Relaxed structures from a DFT study of CH3N(CH2)CH2 adsorbed on Al-terminated RuAl(100)

They can include metastable forms and reference structures, such as a clean host or a free molecule. Learned potentials proposed many of the starting structures, and made any amorphous part.

A slab (Al48C3H7NRu36), relaxed in rev-vdW-DF2 with the first 48 atoms held:
95
Lattice="10.7907 0 0 -4.1503 9.9606 0 0 0 25" pbc="T T F"
Al 0 0 6
Al 4.15 0.83 6
Al 8.3 1.66 6
Al 1.66 2.49 6
Al 5.81 3.32 6
Al -0.83 4.15 6
Al 3.32 4.98 6
Al 7.471 5.81 6
Al 0.83 6.64 6
Al 4.98 7.471 6
Al -1.66 8.3 6
Al 2.49 9.131 6
Ru 2.075 0.415 7.496
Ru 6.225 1.245 7.496
Ru -0.415 2.075 7.496
Ru 3.735 2.905 7.496
Ru 7.886 3.735 7.496
Ru 1.245 4.565 7.496
Ru 5.395 5.395 7.496
Ru -1.245 6.225 7.496
Ru 2.905 7.056 7.496
Ru 7.055 7.886 7.496
Ru 0.415 8.716 7.496
Ru 4.565 9.546 7.496
Al 0 0 8.993
Al 4.15 0.83 8.993
Al 8.3 1.66 8.993
Al 1.66 2.49 8.993
Al 5.81 3.32 8.993
Al -0.83 4.15 8.993
Al 3.32 4.98 8.993
Al 7.471 5.81 8.993
Al 0.83 6.64 8.993
Al 4.98 7.471 8.993
Al -1.66 8.3 8.993
Al 2.49 9.131 8.993
Ru 2.075 0.415 10.489
Ru 6.225 1.245 10.489
Ru -0.415 2.075 10.489
Ru 3.735 2.905 10.489
Ru 7.886 3.735 10.489
Ru 1.245 4.565 10.489
Ru 5.395 5.395 10.489
Ru -1.245 6.225 10.489
Ru 2.905 7.056 10.489
Ru 7.055 7.886 10.489
Ru 0.415 8.716 10.489
Ru 4.565 9.546 10.489
Al 4.175 0.833 11.982
Al 8.283 1.649 11.991
Al 1.65 2.512 11.958
Al 5.813 3.307 11.976
Al -0.835 4.148 11.978
Al 3.322 4.971 11.967
Al 7.477 5.813 11.973
Al 0.825 6.649 11.971
Al 4.983 7.483 11.975
Al -1.651 8.276 11.976
Al 2.507 9.142 11.989
Al 6.614 9.96 11.982
Ru 2.075 0.413 13.409
Ru -0.421 2.052 13.546
Ru 3.739 2.879 13.537
Ru 7.88 3.735 13.531
Ru 1.242 4.581 13.512
Ru 5.395 5.388 13.513
Ru 2.915 7.048 13.517
Ru 7.073 7.907 13.518
Ru 0.403 8.73 13.525
Ru 6.185 1.232 13.586
Ru -1.246 6.235 13.553
Ru 4.607 9.553 13.587
Al 1.659 2.475 14.735
Al 8.287 1.657 14.816
Al 5.801 3.316 14.813
Al -0.825 4.142 14.788
Al 3.318 4.96 14.785
Al 7.463 5.835 14.786
Al 0.831 6.669 14.789
Al 5.008 7.466 14.788
Al 2.491 9.117 14.791
Al -1.667 8.351 14.902
Al 0.121 0.008 15.022
Al 4.036 0.793 15.02
N -1.812 9.077 16.813
C 3.415 0.198 16.901
C -3.224 9.658 16.901
H 6.951 8.891 17.402
H 0.13 9.689 17.4
H 0.964 0.568 17.581
H 3.044 0.986 17.581
H -2.362 7.277 17.789
H -0.609 7.63 17.79
C -1.611 8.075 17.884
H -1.706 8.549 18.876

A slab (Al48C3H7NRu36), relaxed in rev-vdW-DF2 with the first 48 atoms held:
95
Lattice="10.7907 0 0 -4.1503 9.9606 0 0 0 25" pbc="T T F"
Al 0 0 6
Al 4.15 0.83 6
Al 8.3 1.66 6
Al 1.66 2.49 6
Al 5.81 3.32 6
Al -0.83 4.15 6
Al 3.32 4.98 6
Al 7.471 5.81 6
Al 0.83 6.64 6
Al 4.98 7.471 6
Al -1.66 8.3 6
Al 2.49 9.131 6
Ru 2.075 0.415 7.496
Ru 6.225 1.245 7.496
Ru -0.415 2.075 7.496
Ru 3.735 2.905 7.496
Ru 7.886 3.735 7.496
Ru 1.245 4.565 7.496
Ru 5.395 5.395 7.496
Ru -1.245 6.225 7.496
Ru 2.905 7.056 7.496
Ru 7.055 7.886 7.496
Ru 0.415 8.716 7.496
Ru 4.565 9.546 7.496
Al 0 0 8.993
Al 4.15 0.83 8.993
Al 8.3 1.66 8.993
Al 1.66 2.49 8.993
Al 5.81 3.32 8.993
Al -0.83 4.15 8.993
Al 3.32 4.98 8.993
Al 7.471 5.81 8.993
Al 0.83 6.64 8.993
Al 4.98 7.471 8.993
Al -1.66 8.3 8.993
Al 2.49 9.131 8.993
Ru 2.075 0.415 10.489
Ru 6.225 1.245 10.489
Ru -0.415 2.075 10.489
Ru 3.735 2.905 10.489
Ru 7.886 3.735 10.489
Ru 1.245 4.565 10.489
Ru 5.395 5.395 10.489
Ru -1.245 6.225 10.489
Ru 2.905 7.056 10.489
Ru 7.055 7.886 10.489
Ru 0.415 8.716 10.489
Ru 4.565 9.546 10.489
Al 3.348 4.974 11.949
Al 0.017 0.008 11.982
Al 4.141 0.802 12.002
Al 8.306 1.665 11.969
Al 1.682 2.446 11.974
Al 5.799 3.312 11.972
Al -0.881 4.152 11.975
Al 7.493 5.82 11.978
Al 0.813 6.676 11.977
Al 4.985 7.471 11.962
Al -1.653 8.318 12.006
Al 2.471 9.138 11.971
Ru 1.218 4.554 13.355
Ru 6.22 1.234 13.523
Ru -0.388 2.108 13.525
Ru 7.877 3.733 13.528
Ru 5.411 5.4 13.506
Ru 2.887 7.061 13.493
Ru 7.054 7.898 13.534
Ru 4.566 9.545 13.509
Ru 2.072 0.457 13.616
Ru 3.716 2.895 13.574
Ru -1.199 6.214 13.576
Ru 0.426 8.655 13.618
Al 3.304 4.998 14.693
Al 10.774 0.036 14.807
Al 4.166 0.809 14.829
Al 8.311 1.662 14.763
Al 5.811 3.323 14.789
Al 7.491 5.816 14.786
Al 4.958 7.46 14.777
Al -1.668 8.287 14.826
Al 2.505 9.113 14.812
Al 1.61 2.697 14.967
Al -0.894 4.144 14.971
Al 0.915 6.418 15.035
C 1.501 5.345 16.8
C -0.357 3.83 16.905
N 1.136 3.88 16.871
H 2.61 5.409 16.915
H -0.663 2.815 17.212
H -0.721 4.54 17.676
H 1.116 5.807 17.736
H 2.849 3.308 17.982
H 1.453 2.191 18.105
C 1.752 3.25 18.058
H 1.426 3.756 18.985
